Relaxed structures from a DFT study of an O vacancy near the interface of SiO2 on Si3N4

They can include metastable forms and reference structures, such as a clean host or a free molecule. Learned potentials proposed many of the starting structures, and made any amorphous part.

A periodic cell (H11N81O74Si97), relaxed in r2SCAN:
263
Lattice="11.3 0 0 0 11.3 0 0.0291 0.0511 25.4063" pbc="T T T"
Si 9.678 2.86 0.057
O 6.328 10.115 0.094
Si 6.893 8.599 0.225
N 1.789 6.479 0.306
Si 3.247 9.749 0.271
O 8.996 5.943 0.408
N 10.727 7.907 0.422
O 10.358 10.665 0.368
O 11.191 3.184 0.566
O 4.969 5.933 0.794
N 4.216 8.379 0.778
N 1.694 9.296 0.819
Si 1.05 2.05 0.997
N 3.814 11.162 1.037
Si 6.058 4.805 1.151
Si 5.561 10.948 1.224
N 8.525 2.96 1.264
Si 3.426 3.792 1.329
Si 10.027 6.686 1.445
N 6.285 1.107 1.476
O 2.468 2.524 1.649
N 5.04 3.525 1.744
N 6.65 7.94 1.809
Si 1.544 6.158 1.941
Si 7.869 1.461 2.04
N 11.214 5.562 1.995
Si 10.425 11.129 1.971
N 0.4 1.057 2.189
N 2.708 4.969 2.312
N 8.91 0.287 2.41
N 7.152 5.246 2.404
Si 5.069 8.447 2.352
Si 1.338 9.225 2.529
Si 5.576 2.155 2.66
Si 8.107 3.837 2.726
N 5.254 10.09 2.748
N 11.054 9.782 2.836
Si 3.803 11.053 2.838
N 9.155 7.125 2.919
Si 7.41 6.903 2.951
N 1.53 7.571 3.043
H 10.344 9.113 3.107
N 7.127 2.542 3.307
N 2.407 10.245 3.449
Si 10.988 4.677 3.453
H 3.577 7.028 3.465
N 4.341 1.29 3.595
N 0.878 3.493 3.741
N 9.511 3.907 3.698
N 4.427 7.53 3.67
H 9.675 1.255 3.815
Si 0.625 1.777 3.828
Si 2.389 4.282 3.844
N 10.415 1.395 4.522
N 11.184 6.051 4.638
Si 9.665 6.738 4.564
N 6.831 7.352 4.574
N 2.444 5.712 4.72
Si 1.366 6.96 4.705
N 1.939 1.188 4.842
N 3.439 3.551 4.975
Si 1.889 10.759 5.045
Si 3.524 1.885 5.061
Si 5.246 7.224 5.149
H 7.4 2.453 5.171
N 8.478 5.558 5.154
Si 9.046 3.988 5.409
N 0.342 10.418 5.661
Si 10.288 0.332 5.786
N 8.028 2.728 5.935
Si 7.79 6.84 5.934
N 9.256 7.801 5.861
Si 3.316 5.007 5.952
N 4.872 5.686 6.024
N 1.863 7.73 6.201
N 3.079 10.174 6.191
H 10.919 4.908 6.308
N 8.928 10.699 6.284
H 5.561 10.706 6.39
N 5.072 8.299 6.546
N 10.227 4.222 6.59
N 4.165 1.558 6.66
Si 3.359 8.557 6.78
Si 9.294 9.104 6.904
Si 4.285 11.155 6.937
N 10.758 0.86 7.315
N 2.278 5.186 7.363
Si 5.791 5.286 7.438
N 7.002 6.57 7.412
Si 0.381 10.645 7.362
Si 7.464 2.503 7.529
N 6.059 3.559 7.657
Si 1.833 6.816 7.727
Si 7.985 10.916 7.748
N 7.696 9.182 7.761
N 6.796 0.883 7.914
Si 6.329 8.157 7.854
N 10.771 9.305 7.953
N 1.648 0.21 8.15
Si 4.671 2.561 8.076
Si 10.268 3.788 8.203
N 0.602 3.159 8.279
N 3.17 7.714 8.314
Si 0.547 1.496 8.416
N 8.929 2.723 8.486
Si 1.964 4.078 8.625
N 4.226 10.851 8.673
N 3.272 3.105 8.886
N 4.895 5.56 8.854
N 0.594 6.971 8.94
Si 5.666 0.381 9.227
N 8.878 11.189 9.195
Si 0.247 8.623 9.3
Si 4.292 7.037 9.441
Si 2.612 10.97 9.434
N 10.228 4.866 9.545
N 5.614 8.165 9.472
Si 9.407 1.488 9.588
H 5.261 4.997 9.613
N 5.097 1.867 9.706
N 1.707 9.555 9.881
N 11.092 1.282 9.979
H 9.341 4.916 10.025
N 1.706 4.841 10.162
Si 0.243 5.749 10.185
N 6.464 10.669 10.31
Si 3.572 2.305 10.417
N 2.423 0.997 10.676
Si 8.052 11.204 10.681
Si 5.867 9.157 10.85
N 10.902 8.703 10.892
N 8.44 1.607 10.988
N 3.856 6.51 11.04
H 8.79 7.069 11.034
Si 0.654 0.876 11.378
Si 2.921 5.032 11.351
Si 1.172 9.226 11.472
N 3.66 3.482 11.725
N 11.158 6.26 11.827
Si 9.971 7.555 11.76
O 7.042 8.761 11.942
N 4.468 9.19 11.93
N 8.702 10.781 12.244
Si 3.758 7.653 12.325
N 0.943 10.69 12.289
N 2.028 8.025 12.418
Si 9.074 1.197 12.501
N 10.783 1.615 12.613
O 2.222 5.418 12.783
Si 1.139 6.616 12.93
O 5.59 4.745 12.956
Si 7.439 9.959 13.013
N 6.085 11.081 13.058
Si 4.504 3.547 13.277
N 9.62 8.171 13.324
Si 4.613 10.255 13.336
H 10.179 8.999 13.512
O 5.383 2.254 13.644
O 3.259 11.126 13.553
O 8.027 1.666 13.683
N 4.653 7.067 13.769
Si 1.694 10.752 13.811
Si 6.007 5.976 13.921
O 7.457 6.764 13.897
Si 6.5 1.163 13.982
Si 0.098 1.89 14.158
O 1.135 3.118 14.274
O 0.822 6.87 14.518
Si 8.421 7.95 14.523
O 0.933 0.586 14.64
O 3.568 3.758 14.644
O 1.482 9.434 14.696
N 7.583 9.454 14.665
N 4.857 9.56 14.929
O 10.218 2.109 15.224
O 6.207 5.179 15.335
Si 4.512 7.932 15.26
O 6.403 0.541 15.5
Si 2.23 3.295 15.469
Si 1.512 8.016 15.454
Si 6.303 10.199 15.656
O 3.036 7.643 15.837
O 9.123 7.746 15.969
O 2.441 1.864 16.267
O 5.612 7.407 16.364
O 1.513 4.332 16.565
Si 6.322 5.979 16.729
Si 10.227 1.928 16.819
O 10.492 5.774 16.887
O 0.798 8.218 16.886
O 8.761 1.432 17.221
O 0.105 0.942 17.292
Si 9.294 6.793 17.258
O 6.208 9.962 17.276
Si 1.711 0.868 17.377
O 7.808 6.119 17.375
O 10.513 3.324 17.55
Si 0.159 4.617 17.461
O 1.991 10.543 17.481
O 5.459 5.111 17.748
Si 1.226 9.227 18.094
O 4.697 2.744 18.357
O 7.288 3.231 18.544
Si 7.975 1.762 18.582
O 2.281 1.529 18.749
Si 5.806 3.875 18.71
O 9.673 7.516 18.679
O 11.118 9.705 18.747
Si 5.865 10.733 18.667
O 4.396 0.106 18.79
O 6.834 0.69 18.813
O 0.456 5.003 19.009
Si 3.85 1.597 19.132
O 2.082 8.341 19.187
Si 10.004 8.852 19.559
O 9.033 1.549 19.781
O 8.594 9.599 19.786
O 6.07 9.796 19.987
O 5.745 4.562 20.169
O 3.836 6.511 20.196
Si 2.517 7.435 20.477
Si 0.742 4.919 20.589
O 3.95 2.085 20.67
O 1.813 3.73 20.779
Si 7.418 9.797 20.9
O 1.327 6.391 20.968
Si 4.853 5.569 21.066
O 10.627 8.747 21.069
Si 8.982 0.98 21.293
Si 3.162 3.192 21.532
O 10.286 0.083 21.6
O 7.707 11.278 21.565
O 2.909 8.425 21.7
O 5.828 6.485 21.947
O 3.994 4.514 21.957
O 7.375 8.607 22.014
O 8.989 2.401 22.124
Si 10.886 9.976 22.14
O 1.173 10.269 22.318
Si 10.139 3.532 22.436
O 2.725 2.402 22.842
Si 6.862 7.305 22.873
Si 2.221 9.199 22.937
O 0.041 2.631 23.006
O 8.106 6.263 23.25
O 10.196 9.523 23.517
Si 1.474 2.878 23.718
O 1.48 4.576 23.704
O 1.285 8.148 23.751
O 3.691 6.518 23.981
O 3.266 9.815 24.017
O 9.383 4.075 24.096
N 6.158 7.705 24.379
Si 8.286 5.327 24.563
Si 2.54 5.491 24.565
H 9.61 1.639 24.756
O 1.526 1.751 24.887
O 6.901 4.69 25.102
Si 4.707 7.161 25.117
Si 9.95 9.32 25.106
O 3.332 4.211 25.179
O 8.447 8.806 25.233
Si 1.079 8.012 25.35

A periodic cell (H11N81O74Si97, charge +1, net moment 1 μB), relaxed in r2SCAN:
263
Lattice="11.3 0 0 0 11.3 0 0.0291 0.0511 25.4063" pbc="T T T"
O 6.304 10.164 0.146
N 1.784 6.476 0.346
Si 6.849 8.632 0.254
Si 3.19 9.77 0.314
O 10.436 10.592 0.289
N 10.712 7.847 0.42
O 8.965 5.863 0.505
N 4.177 8.414 0.805
Si 9.685 2.353 0.948
O 11.132 3.016 0.921
O 4.881 5.987 0.88
N 1.648 9.284 0.866
Si 1.182 2.001 0.994
N 3.754 11.18 1.097
Si 6.009 4.88 1.211
N 8.296 3.151 1.327
Si 3.442 3.837 1.309
Si 5.487 10.933 1.278
Si 10.007 6.641 1.464
N 6.235 1.078 1.602
O 2.569 2.506 1.615
N 9.256 0.908 1.823
N 5.035 3.548 1.784
N 6.613 7.984 1.844
Si 10.613 11.114 1.85
N 11.191 5.518 2.028
Si 1.509 6.138 1.967
Si 7.729 1.628 2.079
N 0.647 0.897 2.157
N 2.668 4.941 2.328
Si 5.013 8.438 2.38
N 7.048 5.322 2.516
Si 1.292 9.194 2.569
Si 5.478 2.176 2.745
N 10.963 9.777 2.831
N 5.196 10.081 2.798
Si 7.992 3.944 2.866
N 9.143 7.146 2.936
Si 3.741 11.034 2.892
Si 7.384 6.976 2.996
H 10.246 9.075 2.982
N 1.461 7.549 3.074
N 7.048 2.565 3.416
Si 10.971 4.633 3.487
H 3.617 6.902 3.485
N 2.364 10.193 3.498
N 4.285 1.274 3.64
N 0.859 3.422 3.74
N 4.395 7.507 3.696
Si 0.693 1.694 3.821
N 9.476 3.854 3.751
Si 2.366 4.243 3.858
H 9.722 1.905 4.146
N 10.445 1.255 4.417
Si 9.651 6.733 4.571
N 6.82 7.42 4.613
N 2.412 5.677 4.723
N 11.153 6.002 4.661
Si 1.337 6.928 4.733
N 1.94 1.138 4.887
N 3.417 3.527 4.997
Si 3.502 1.864 5.118
N 8.419 5.561 5.121
Si 1.878 10.709 5.097
H 7.407 2.456 5.229
Si 5.231 7.227 5.176
Si 9.017 4.033 5.488
N 0.312 10.398 5.662
Si 10.271 0.299 5.775
Si 7.776 6.854 5.95
N 9.266 7.771 5.884
N 8.068 2.704 5.971
Si 3.298 4.996 5.965
N 4.86 5.672 6.018
N 1.837 7.705 6.214
N 3.064 10.141 6.224
N 8.908 10.674 6.271
H 10.829 5.029 6.411
H 5.548 10.678 6.388
N 5.049 8.283 6.569
N 4.165 1.528 6.676
N 10.156 4.321 6.68
Si 3.338 8.525 6.808
Si 9.288 9.085 6.92
Si 4.281 11.124 6.957
N 10.735 0.856 7.297
N 2.259 5.169 7.365
Si 5.78 5.269 7.439
N 6.99 6.553 7.416
Si 0.352 10.639 7.375
Si 7.461 2.485 7.564
N 6.055 3.541 7.639
Si 1.806 6.792 7.747
Si 7.97 10.899 7.747
N 7.684 9.162 7.755
N 6.785 0.867 7.909
Si 6.316 8.139 7.87
N 10.756 9.291 7.959
N 1.625 0.204 8.145
Si 4.665 2.547 8.08
N 0.572 3.155 8.275
Si 10.241 3.794 8.269
N 3.147 7.685 8.327
Si 0.522 1.49 8.415
N 8.918 2.71 8.517
Si 1.945 4.06 8.628
N 4.211 10.834 8.682
N 4.88 5.535 8.849
N 3.251 3.079 8.862
N 0.562 6.948 8.945
Si 5.653 0.365 9.231
N 8.872 11.172 9.182
Si 0.234 8.608 9.312
Si 4.28 7.011 9.445
Si 2.591 10.962 9.435
N 5.597 8.143 9.468
Si 9.396 1.465 9.608
N 10.208 4.85 9.613
H 5.246 4.974 9.611
N 5.09 1.856 9.695
N 1.693 9.543 9.873
N 11.082 1.265 9.982
N 1.699 4.828 10.161
H 9.355 4.841 10.153
Si 0.236 5.736 10.217
N 6.458 10.641 10.288
Si 3.561 2.295 10.404
N 2.412 0.99 10.667
Si 8.042 11.17 10.67
Si 5.846 9.139 10.845
N 10.902 8.69 10.9
N 8.42 1.572 10.995
N 3.849 6.497 11.034
H 8.792 7.057 11.053
Si 2.918 5.024 11.348
Si 0.647 0.853 11.389
Si 1.177 9.208 11.476
N 3.696 3.492 11.672
N 11.16 6.25 11.849
Si 9.973 7.545 11.778
O 7.02 8.727 11.924
N 4.444 9.192 11.907
N 8.698 10.73 12.214
Si 3.763 7.643 12.317
N 0.961 10.671 12.293
N 2.032 8.003 12.406
Si 9.075 1.139 12.497
N 10.762 1.556 12.619
O 2.222 5.4 12.78
O 5.67 4.758 12.873
Si 1.147 6.605 12.945
Si 7.423 9.931 12.985
N 6.082 11.065 13.026
Si 4.593 3.552 13.183
N 9.639 8.174 13.332
Si 4.597 10.259 13.315
O 5.465 2.258 13.531
H 10.193 9.006 13.511
O 3.257 11.153 13.551
O 8.072 1.6 13.708
N 4.688 7.055 13.728
Si 1.7 10.734 13.827
Si 6.044 5.968 13.884
O 7.491 6.76 13.9
Si 6.521 1.142 13.95
O 1.262 2.956 14.053
Si 0.103 1.84 14.155
O 3.656 3.751 14.528
O 0.845 6.868 14.53
Si 8.431 7.966 14.521
N 7.575 9.456 14.63
O 0.863 0.501 14.678
O 1.561 9.395 14.687
N 4.85 9.547 14.891
Si 4.551 7.91 15.227
O 10.313 2.217 15.281
Si 2.298 3.26 15.272
O 6.202 5.152 15.293
O 6.382 0.544 15.468
Si 1.576 7.991 15.466
Si 6.296 10.197 15.605
O 3.093 7.574 15.813
O 9.114 7.828 15.977
O 2.488 1.888 16.168
O 1.533 4.372 16.208
O 5.667 7.396 16.314
O 10.439 5.733 16.603
Si 6.353 5.957 16.686
Si 10.347 2.018 16.889
O 0.926 8.207 16.926
Si 0.258 4.719 17.169
Si 9.326 6.762 17.166
O 6.216 9.947 17.207
Si 1.787 0.905 17.3
O 0.182 0.968 17.303
O 7.848 6.087 17.305
O 8.925 1.517 17.41
O 2.06 10.588 17.364
O 10.736 3.403 17.594
O 5.51 5.113 17.741
Si 1.386 9.278 18.074
O 4.77 2.739 18.354
O 0.779 5.385 18.531
O 7.32 3.223 18.583
O 9.803 7.412 18.587
Si 5.915 10.692 18.609
O 2.372 1.541 18.67
Si 8.016 1.772 18.706
Si 5.85 3.889 18.718
O 4.478 0.107 18.804
O 6.952 0.595 18.789
O 11.268 9.617 18.806
Si 3.917 1.595 19.115
O 2.477 8.619 19.116
Si 10.107 8.717 19.513
Si 1.945 5.228 19.613
O 8.653 9.407 19.738
O 6.083 9.617 19.82
O 8.875 1.644 20.081
O 5.793 4.563 20.182
O 4.314 6.864 20.289
O 1.832 3.815 20.426
Si 2.91 7.707 20.4
O 1.788 6.538 20.596
O 3.953 2.095 20.657
Si 7.394 9.553 20.764
Si 4.951 5.587 21.097
O 10.671 8.591 21.052
Si 3.062 3.256 21.342
Si 8.815 0.725 21.401
O 7.579 10.994 21.506
O 10.185 11.201 21.574
O 3.042 8.616 21.737
O 3.869 4.592 21.812
O 7.288 8.409 21.902
Si 10.848 9.825 22.11
O 5.912 6.182 22.227
O 1.099 10.241 22.353
O 8.632 1.778 22.648
O 2.429 2.511 22.608
O 11.093 2.747 22.984
Si 6.861 7.246 22.952
Si 2.225 9.254 22.962
O 8.177 6.422 23.446
Si 9.595 2.704 23.485
O 10.131 9.368 23.485
Si 1.286 3.005 23.589
O 1.385 4.651 23.744
O 1.336 8.149 23.776
O 9.044 4.088 23.976
O 3.663 6.549 24.002
O 3.205 9.916 24.078
N 6.11 7.761 24.415
Si 8.227 5.326 24.632
Si 2.512 5.512 24.564
H 9.632 1.842 24.834
O 1.426 1.927 24.811
Si 4.668 7.188 25.143
Si 9.939 9.231 25.074
O 3.332 4.24 25.16
O 6.784 4.812 25.158
Si 1.073 7.994 25.365
O 8.423 8.866 25.359

A periodic cell (H11N81O74Si97, charge -1, net moment 1 μB), relaxed in r2SCAN:
263
Lattice="11.3 0 0 0 11.3 0 0.0291 0.0511 25.4063" pbc="T T T"
O 6.275 10.127 0.126
Si 9.679 3.022 0.15
N 1.742 6.487 0.31
Si 6.861 8.615 0.251
Si 3.208 9.776 0.287
N 10.696 7.92 0.427
O 10.3 10.652 0.374
O 8.729 6.237 0.616
O 11.172 3.281 0.808
N 4.172 8.408 0.804
N 1.654 9.31 0.823
O 4.89 5.979 0.889
Si 1.012 2.112 0.993
N 3.773 11.184 1.06
Si 5.993 4.854 1.243
Si 3.381 3.8 1.321
Si 5.521 10.967 1.252
N 8.493 2.926 1.355
N 6.247 1.122 1.512
Si 9.961 6.775 1.517
O 2.462 2.502 1.633
N 4.984 3.55 1.796
N 6.623 7.968 1.849
Si 1.48 6.166 1.936
N 11.134 5.619 2.023
Si 10.389 11.132 1.969
Si 7.836 1.46 2.091
N 0.388 1.047 2.166
N 2.628 4.961 2.307
N 8.873 0.27 2.442
Si 5.034 8.468 2.37
N 7.083 5.256 2.522
Si 1.3 9.231 2.532
Si 5.53 2.17 2.689
Si 8.045 3.831 2.78
N 11.02 9.791 2.846
N 5.209 10.108 2.776
Si 3.758 11.066 2.852
Si 7.389 6.931 2.996
N 9.128 7.192 3.02
N 1.495 7.579 3.047
H 10.309 9.136 3.143
N 7.068 2.534 3.375
Si 10.939 4.686 3.455
H 3.578 7.001 3.475
N 2.369 10.246 3.461
N 4.293 1.295 3.612
N 9.466 3.925 3.736
N 4.4 7.542 3.692
H 9.644 1.213 3.807
Si 0.589 1.775 3.805
N 0.832 3.497 3.751
Si 2.341 4.287 3.844
N 10.386 1.383 4.512
Si 9.649 6.747 4.626
N 6.812 7.378 4.624
N 2.425 5.722 4.715
N 11.165 6.049 4.669
Si 1.34 6.966 4.7
N 1.896 1.194 4.849
N 3.395 3.556 4.981
Si 1.854 10.766 5.046
Si 3.48 1.891 5.06
H 7.394 2.46 5.184
N 8.462 5.568 5.224
Si 5.222 7.238 5.165
Si 9.029 3.997 5.438
N 0.313 10.42 5.678
Si 10.268 0.343 5.792
Si 3.289 5.013 5.945
N 9.244 7.8 5.93
N 8.022 2.726 5.958
N 4.843 5.695 6.035
Si 7.767 6.855 5.976
N 1.836 7.737 6.202
N 3.048 10.183 6.197
H 10.939 4.866 6.312
N 8.911 10.706 6.299
H 5.54 10.712 6.382
N 10.232 4.199 6.604
N 5.04 8.313 6.561
N 4.142 1.561 6.654
Si 3.326 8.566 6.781
Si 9.275 9.117 6.938
Si 4.264 11.16 6.927
N 10.739 0.873 7.326
N 2.245 5.191 7.358
Si 5.762 5.295 7.445
N 6.965 6.585 7.445
Si 0.359 10.658 7.372
Si 7.447 2.513 7.542
N 6.04 3.569 7.658
Si 1.804 6.82 7.721
Si 7.962 10.932 7.748
N 7.666 9.201 7.782
N 6.774 0.893 7.912
Si 6.296 8.174 7.861
N 10.753 9.325 7.982
Si 4.654 2.562 8.056
N 1.626 0.218 8.163
Si 10.25 3.791 8.22
N 0.582 3.16 8.312
N 3.139 7.718 8.314
Si 0.525 1.499 8.435
N 8.905 2.737 8.516
Si 1.947 4.082 8.619
N 4.209 10.855 8.667
N 3.251 3.101 8.861
N 4.857 5.559 8.856
N 0.576 6.979 8.946
Si 5.647 0.385 9.218
N 8.855 11.209 9.196
Si 0.246 8.633 9.311
Si 4.263 7.042 9.433
Si 2.602 10.977 9.434
N 5.577 8.176 9.471
Si 9.388 1.5 9.612
N 10.217 4.871 9.559
H 5.225 5.001 9.618
N 5.082 1.872 9.689
N 1.709 9.56 9.889
N 11.076 1.282 10.007
H 9.323 4.958 10.02
N 1.7 4.846 10.159
Si 0.237 5.753 10.187
N 6.441 10.676 10.309
Si 3.561 2.312 10.39
N 2.417 1.006 10.679
Si 8.029 11.204 10.678
Si 5.84 9.163 10.842
N 10.913 8.711 10.906
N 8.426 1.6 11.02
N 3.845 6.516 11.033
H 8.801 7.08 11.031
Si 2.92 5.038 11.339
Si 0.655 0.872 11.4
Si 1.185 9.225 11.481
N 3.702 3.505 11.667
N 11.159 6.258 11.831
Si 9.982 7.559 11.762
O 7.017 8.736 11.921
N 4.445 9.203 11.923
N 8.696 10.744 12.218
Si 3.763 7.652 12.317
N 0.97 10.687 12.307
N 2.033 8.012 12.412
Si 9.086 1.148 12.51
N 10.768 1.568 12.657
O 2.223 5.405 12.778
O 5.684 4.759 12.859
Si 1.146 6.609 12.929
Si 7.436 9.925 12.989
N 6.094 11.056 13.051
Si 4.613 3.545 13.163
N 9.638 8.18 13.319
Si 4.602 10.26 13.33
O 5.502 2.256 13.505
H 10.185 9.018 13.495
O 3.266 11.162 13.579
O 8.094 1.591 13.742
N 4.693 7.05 13.729
Si 1.705 10.741 13.84
Si 6.05 5.964 13.876
O 7.5 6.752 13.892
Si 6.539 1.137 13.963
O 1.314 2.922 14.061
Si 0.118 1.847 14.191
O 3.7 3.713 14.528
O 0.842 6.868 14.516
Si 8.447 7.949 14.521
N 7.592 9.44 14.64
O 0.851 0.487 14.705
O 1.579 9.394 14.689
N 4.859 9.536 14.899
Si 4.558 7.897 15.231
Si 2.347 3.226 15.284
O 6.211 5.137 15.278
O 10.381 2.285 15.35
O 6.39 0.536 15.481
Si 1.576 7.984 15.456
Si 6.306 10.185 15.61
O 3.095 7.568 15.812
O 9.162 7.758 15.957
O 2.5 1.853 16.195
O 1.624 4.381 16.189
O 5.685 7.374 16.305
O 10.521 5.677 16.668
Si 6.373 5.933 16.675
O 0.892 8.188 16.896
Si 10.429 2.065 16.962
Si 0.419 4.738 17.229
Si 9.371 6.703 17.163
O 6.221 9.918 17.205
O 0.195 0.926 17.32
Si 1.8 0.857 17.331
O 7.883 6.034 17.267
O 2.053 10.533 17.407
O 8.991 1.631 17.481
O 10.95 3.397 17.698
O 5.519 5.109 17.733
Si 1.333 9.223 18.085
O 4.729 2.747 18.331
O 1.077 5.438 18.516
O 7.282 3.21 18.592
O 9.824 7.341 18.594
Si 5.941 10.676 18.61
O 7.013 0.556 18.73
O 2.375 1.491 18.701
Si 5.819 3.88 18.721
O 4.516 0.118 18.79
Si 8.024 1.786 18.755
O 11.206 9.577 18.785
Si 3.924 1.589 19.128
O 2.353 8.491 19.136
Si 10.076 8.663 19.527
O 8.602 9.305 19.7
O 6.068 9.586 19.81
Si 1.027 5.154 20.128
O 8.812 1.68 20.157
O 5.743 4.54 20.179
O 4.088 6.65 20.211
O 2.006 3.871 20.369
Si 2.767 7.581 20.432
O 3.99 2.081 20.664
O 1.579 6.534 20.797
Si 7.38 9.509 20.764
Si 4.89 5.544 21.111
O 10.643 8.517 21.053
Si 8.816 0.677 21.431
Si 3.106 3.238 21.384
O 10.166 11.079 21.376
O 7.555 10.964 21.451
O 3.054 8.53 21.718
O 3.934 4.521 21.929
O 7.315 8.392 21.922
O 5.849 6.282 22.134
Si 10.859 9.793 22.076
O 1.129 10.184 22.238
O 2.44 2.472 22.607
O 8.77 1.543 22.784
O 11.116 2.756 22.931
Si 2.235 9.219 22.93
Si 6.853 7.219 22.959
O 8.127 6.311 23.407
O 10.189 9.422 23.493
Si 1.274 3.006 23.569
O 1.436 4.665 23.65
Si 10.096 1.717 23.726
O 1.317 8.151 23.749
H 10.804 0.45 23.784
O 3.666 6.542 24.012
O 3.217 9.89 24.037
N 6.113 7.722 24.422
O 9.38 4.316 24.536
Si 2.499 5.51 24.555
O 1.402 1.951 24.824
Si 8.248 5.421 24.758
Si 9.913 9.308 25.089
O 3.294 4.238 25.177
O 6.828 4.766 25.219
Si 4.667 7.174 25.161
O 8.392 8.887 25.211
Si 1.05 8.022 25.345
